Relaxed surfaces of CMo2Mg2 (P-3m1)

Miller indices refer to the conventional cell with roughly a = 3.1 Å, c = 9.6 Å. A slab's termination, or an adsorbate's site, needn't be the most stable one. Unless it was free, the lattice is the bulk crystal's, which may come from another functional.

A (0001) slab (1 C, 2 Mg and 2 Mo atoms), relaxed in r2SCAN:
5
Lattice="3.071 0 0 -1.5355 2.6596 0 0 0 21.5793" pbc="T T F"
Mg 0 1.773 7.328
Mo 1.536 0.887 9.641
C 0 0 10.79
Mo 0 1.773 11.938
Mg 1.536 0.887 14.251

A (0001) slab with C added as an adsorbate (4 C, 6 Mg and 6 Mo atoms), relaxed in r2SCAN with the first 9 atoms held:
16
Lattice="0 5.3192 0 -4.6065 2.6596 0 0 0 21.5793" pbc="T T F"
Mg -3.071 1.773 6.078
Mg 0 1.773 6.078
Mg -1.536 4.433 6.078
Mo -1.536 0.887 8.391
Mo -3.071 3.546 8.391
Mo 0 3.546 8.391
C 0 0 9.54
C -1.536 2.66 9.54
C -3.071 5.319 9.54
Mo -0.001 1.773 10.643
Mo -1.536 4.433 10.643
Mo -3.072 1.773 11.022
C -3.072 1.774 12.857
Mg -1.263 0.729 13.095
Mg -0.274 3.388 13.094
Mg -3.071 3.862 13.094

A (0001) slab with O added as an adsorbate (3 C, 6 Mg, 6 Mo and 1 O atoms), relaxed in r2SCAN with the first 9 atoms held:
16
Lattice="0 5.3192 0 -4.6065 2.6596 0 0 0 21.5793" pbc="T T F"
Mg -3.071 1.773 6.078
Mg 0 1.773 6.078
Mg -1.536 4.433 6.078
Mo -1.536 0.887 8.391
Mo -3.071 3.546 8.391
Mo 0 3.546 8.391
C 0 0 9.54
C -1.536 2.66 9.54
C -3.071 5.319 9.54
Mo -3.071 1.773 10.717
Mo 0 1.773 10.666
Mo -1.535 4.432 10.666
Mg -1.439 0.831 12.961
Mg -0.091 3.49 12.962
Mg -3.068 3.653 12.962
O -3.069 1.772 13.127

A (0001) slab (3 C, 6 Mg and 6 Mo atoms), relaxed in HSE06+D4 with the first 9 atoms held:
15
Lattice="0 5.3192 0 -4.6065 2.6596 0 0 0 21.5793" pbc="T T F"
Mg -3.071 1.773 6.078
Mg 0 1.773 6.078
Mg -1.536 4.433 6.078
Mo -1.536 0.887 8.391
Mo -3.071 3.546 8.391
Mo 0 3.546 8.391
C 0 0 9.54
C -1.536 2.66 9.54
C -3.071 5.319 9.54
Mo -3.071 1.773 10.655
Mo 0 1.773 10.655
Mo -1.536 4.433 10.655
Mg -1.536 0.887 12.915
Mg -3.071 3.546 12.915
Mg 0 3.546 12.915

A (0001) slab with C added as an adsorbate (4 C, 6 Mg and 6 Mo atoms), relaxed in HSE06+D4 with the first 9 atoms held:
16
Lattice="0 5.3192 0 -4.6065 2.6596 0 0 0 21.5793" pbc="T T F"
Mg -3.071 1.773 6.078
Mg 0 1.773 6.078
Mg -1.536 4.433 6.078
Mo -1.536 0.887 8.391
Mo -3.071 3.546 8.391
Mo 0 3.546 8.391
C 0 0 9.54
C -1.536 2.66 9.54
C -3.071 5.319 9.54
Mo -0.001 1.773 10.61
Mo -1.536 4.433 10.61
Mo -3.072 1.773 10.935
C -3.072 1.774 12.753
Mg -1.269 0.733 13.005
Mg -0.268 3.392 13.004
Mg -3.071 3.855 13.004

A (0001) slab with O added as an adsorbate (3 C, 6 Mg, 6 Mo and 1 O atoms), relaxed in HSE06+D4 with the first 9 atoms held:
16
Lattice="0 5.3192 0 -4.6065 2.6596 0 0 0 21.5793" pbc="T T F"
Mg -3.071 1.773 6.078
Mg 0 1.773 6.078
Mg -1.536 4.433 6.078
Mo -1.536 0.887 8.391
Mo -3.071 3.546 8.391
Mo 0 3.546 8.391
C 0 0 9.54
C -1.536 2.66 9.54
C -3.071 5.319 9.54
Mo 0 1.773 10.641
Mo -1.535 4.433 10.641
Mo -3.071 1.773 10.678
Mg -1.443 0.833 12.883
Mg -0.087 3.494 12.884
Mg -3.069 3.647 12.884
O -3.067 1.771 13.079
